Relaxed structures: CsRbLiRhBr6

Biaxial strain was applied to CsRbLiRhBr6 in the (11-20) plane. Positive strain is tensile. The atoms and the rest of the lattice relaxed, so that the only stress is the imposed one.

CsRbLiRhBr6 (P3m1), relaxed in r2SCAN (our DFT code):
{"group": "P3m1", "cell": {"a": 7.477, "c": 6.434}, "sites": [["Br", "3d", 0.1577, 0.3153, 0.7314], ["Br", "3d", 0.3154, 0.1577, 0.2771], ["Cs", "1b", "1/3", "2/3", 0.2575], ["Li", "1a", 0, 0, 0.0031], ["Rb", "1c", "2/3", "1/3", 0.7097], ["Rh", "1a", 0, 0, 0.5043]]}

CsRbLiRhBr6 (P3m1), relaxed in AM05 (SIESTA):
{"group": "P3m1", "cell": {"a": 7.472, "c": 6.55}, "sites": [["Br", "3d", 0.1565, 0.3131, 0.7271], ["Br", "3d", 0.3129, 0.1565, 0.2797], ["Cs", "1b", "1/3", "2/3", 0.2767], ["Li", "1a", 0, 0, 0.0023], ["Rb", "1c", "2/3", "1/3", 0.6969], ["Rh", "1a", 0, 0, 0.5036]]}

CsRbLiRhBr6 (P3m1), -1.5% biaxial strain in the (11-20) plane, relaxed in r2SCAN (our DFT code):
{"group": "Cm", "cell": {"a": 12.757, "b": 7.533, "c": 6.337, "beta": 90.0}, "sites": [["Br", "2a", 0.1598, 0, 0.7333], ["Br", "2a", 0.3398, 0.5, 0.274], ["Br", "4b", 0.0802, 0.2362, 0.2758], ["Br", "4b", 0.4198, 0.2641, 0.7319], ["Cs", "2a", 0.3345, 0, 0.2525], ["Li", "2a", 0.4999, 0.5, 0.0031], ["Rb", "2a", 0.1661, 0.5, 0.718], ["Rh", "2a", 0.4999, 0.5, 0.5037]]}

CsRbLiRhBr6 (P3m1), -1.5% biaxial strain in the (11-20) plane, relaxed in PBEsol (our DFT code):
{"group": "Cm", "cell": {"a": 12.548, "b": 7.409, "c": 6.287, "beta": 90.0}, "sites": [["Br", "2a", 0.1608, 0, 0.7324], ["Br", "2a", 0.339, 0.5, 0.2744], ["Br", "4b", 0.0806, 0.2373, 0.2763], ["Br", "4b", 0.4193, 0.2627, 0.7309], ["Cs", "2a", 0.3344, 0, 0.259], ["Li", "2a", 0.5, 0.5, 0.0027], ["Rb", "2a", 0.1661, 0.5, 0.7135], ["Rh", "2a", 0.4999, 0.5, 0.5036]]}

CsRbLiRhBr6 (P3m1), -1.5% biaxial strain in the (11-20) plane, relaxed in AM05 (SIESTA):
{"group": "Cm", "cell": {"a": 12.748, "b": 7.522, "c": 6.453, "beta": 90.0}, "sites": [["Br", "2a", 0.1589, 0, 0.7295], ["Br", "2a", 0.341, 0.5, 0.2771], ["Br", "4b", 0.0795, 0.2344, 0.2787], ["Br", "4b", 0.4203, 0.2656, 0.7283], ["Cs", "2a", 0.3342, 0, 0.2695], ["Li", "2a", 0.5, 0.5, 0.0025], ["Rb", "2a", 0.1663, 0.5, 0.7039], ["Rh", "2a", 0.4999, 0.5, 0.5036]]}

CsRbLiRhBr6 (P3m1), +1.5% biaxial strain in the (11-20) plane, relaxed in r2SCAN (our DFT code):
{"group": "Cm", "cell": {"a": 13.146, "b": 7.436, "c": 6.53, "beta": 90.0}, "sites": [["Br", "2a", 0.1553, 0, 0.7197], ["Br", "2a", 0.3444, 0.5, 0.2709], ["Br", "4b", 0.0774, 0.2368, 0.2694], ["Br", "4b", 0.4225, 0.2635, 0.7216], ["Cs", "2a", 0.1675, 0.5, 0.7365], ["Li", "2a", 0.4999, 0.5, 0.9971], ["Rb", "2a", 0.3332, 0, 0.2988], ["Rh", "2a", 0.4999, 0.5, 0.4952]]}

CsRbLiRhBr6 (P3m1), +1.5% biaxial strain in the (11-20) plane, relaxed in PBEsol (our DFT code):
{"group": "Cm", "cell": {"a": 12.93, "b": 7.315, "c": 6.478, "beta": 90.0}, "sites": [["Br", "2a", 0.1558, 0, 0.7199], ["Br", "2a", 0.3438, 0.5, 0.2721], ["Br", "4b", 0.0778, 0.2377, 0.2707], ["Br", "4b", 0.4222, 0.2626, 0.7217], ["Cs", "2a", 0.1675, 0.5, 0.7265], ["Li", "2a", 0.4999, 0.5, 0.9977], ["Rb", "2a", 0.3331, 0, 0.3031], ["Rh", "2a", 0.4999, 0.5, 0.4959]]}

CsRbLiRhBr6 (P3m1), +1.5% biaxial strain in the (11-20) plane, relaxed in AM05 (SIESTA):
{"group": "Cm", "cell": {"a": 13.136, "b": 7.433, "c": 6.649, "beta": 90.0}, "sites": [["Br", "2a", 0.1541, 0, 0.7173], ["Br", "2a", 0.3457, 0.5, 0.2756], ["Br", "4b", 0.0768, 0.2349, 0.2741], ["Br", "4b", 0.4231, 0.2652, 0.7191], ["Cs", "2a", 0.1673, 0.5, 0.7158], ["Li", "2a", 0.4999, 0.5, 0.9978], ["Rb", "2a", 0.3334, 0, 0.3107], ["Rh", "2a", 0.4999, 0.5, 0.4963]]}

CsRbLiRhBr6 (P3m1), +3% biaxial strain in the (11-20) plane, relaxed in r2SCAN (our DFT code):
{"group": "Cm", "cell": {"a": 13.34, "b": 7.405, "c": 6.626, "beta": 90.0}, "sites": [["Br", "2a", 0.153, 0, 0.7163], ["Br", "2a", 0.3464, 0.5, 0.2736], ["Br", "4b", 0.0758, 0.2368, 0.2703], ["Br", "4b", 0.4239, 0.2636, 0.7205], ["Cs", "2a", 0.1682, 0.5, 0.729], ["Li", "2a", 0.4998, 0.5, 0.9974], ["Rb", "2a", 0.3336, 0, 0.3074], ["Rh", "2a", 0.4998, 0.5, 0.4949]]}

CsRbLiRhBr6 (P3m1), +3% biaxial strain in the (11-20) plane, relaxed in PBEsol (our DFT code):
{"group": "Cm", "cell": {"a": 13.121, "b": 7.284, "c": 6.574, "beta": 90.0}, "sites": [["Br", "2a", 0.1535, 0, 0.7169], ["Br", "2a", 0.346, 0.5, 0.275], ["Br", "4b", 0.0761, 0.2376, 0.2717], ["Br", "4b", 0.4236, 0.2628, 0.7209], ["Cs", "2a", 0.168, 0.5, 0.7175], ["Li", "2a", 0.4998, 0.5, 0.998], ["Rb", "2a", 0.3336, 0, 0.3113], ["Rh", "2a", 0.4998, 0.5, 0.4959]]}

CsRbLiRhBr6 (P3m1), +3% biaxial strain in the (11-20) plane, relaxed in AM05 (SIESTA):
{"group": "Cm", "cell": {"a": 13.33, "b": 7.401, "c": 6.747, "beta": 90.0}, "sites": [["Br", "2a", 0.1517, 0, 0.7143], ["Br", "2a", 0.3477, 0.5, 0.2785], ["Br", "4b", 0.075, 0.235, 0.2756], ["Br", "4b", 0.4243, 0.2652, 0.7181], ["Cs", "2a", 0.1676, 0.5, 0.7078], ["Li", "2a", 0.4999, 0.5, 0.9982], ["Rb", "2a", 0.3349, 0, 0.3173], ["Rh", "2a", 0.4996, 0.5, 0.4965]]}

CsRbLiRhBr6 (P3m1), +3% biaxial strain in the (11-20) plane, other dimensions held, relaxed in r2SCAN (our DFT code):
{"group": "Cm", "cell": {"a": 13.34, "b": 7.478, "c": 6.626, "beta": 90.0}, "sites": [["Br", "2a", 0.1529, 0, 0.7168], ["Br", "2a", 0.3466, 0.5, 0.2733], ["Br", "4b", 0.0759, 0.235, 0.2707], ["Br", "4b", 0.4238, 0.2655, 0.72], ["Cs", "2a", 0.1677, 0.5, 0.7269], ["Li", "2a", 0.4998, 0.5, 0.9974], ["Rb", "2a", 0.3337, 0, 0.3093], ["Rh", "2a", 0.4998, 0.5, 0.4949]]}

CsRbLiRhBr6 (P3m1), +3% biaxial strain in the (11-20) plane, other dimensions held, relaxed in PBEsol (our DFT code):
{"group": "Cm", "cell": {"a": 13.121, "b": 7.355, "c": 6.574, "beta": 90.0}, "sites": [["Br", "2a", 0.1534, 0, 0.7173], ["Br", "2a", 0.3461, 0.5, 0.2747], ["Br", "4b", 0.0762, 0.2358, 0.2722], ["Br", "4b", 0.4235, 0.2646, 0.7204], ["Cs", "2a", 0.1676, 0.5, 0.7157], ["Li", "2a", 0.4999, 0.5, 0.9981], ["Rb", "2a", 0.3337, 0, 0.3133], ["Rh", "2a", 0.4998, 0.5, 0.4959]]}

CsRbLiRhBr6 (P3m1), +3% biaxial strain in the (11-20) plane, other dimensions held, relaxed in AM05 (SIESTA):
{"group": "Cm", "cell": {"a": 13.33, "b": 7.472, "c": 6.747, "beta": 90.0}, "sites": [["Br", "2a", 0.1516, 0, 0.7146], ["Br", "2a", 0.3478, 0.5, 0.2783], ["Br", "4b", 0.0751, 0.2332, 0.276], ["Br", "4b", 0.4243, 0.267, 0.7176], ["Cs", "2a", 0.1673, 0.5, 0.7063], ["Li", "2a", 0.5, 0.5, 0.9982], ["Rb", "2a", 0.335, 0, 0.319], ["Rh", "2a", 0.4997, 0.5, 0.4965]]}
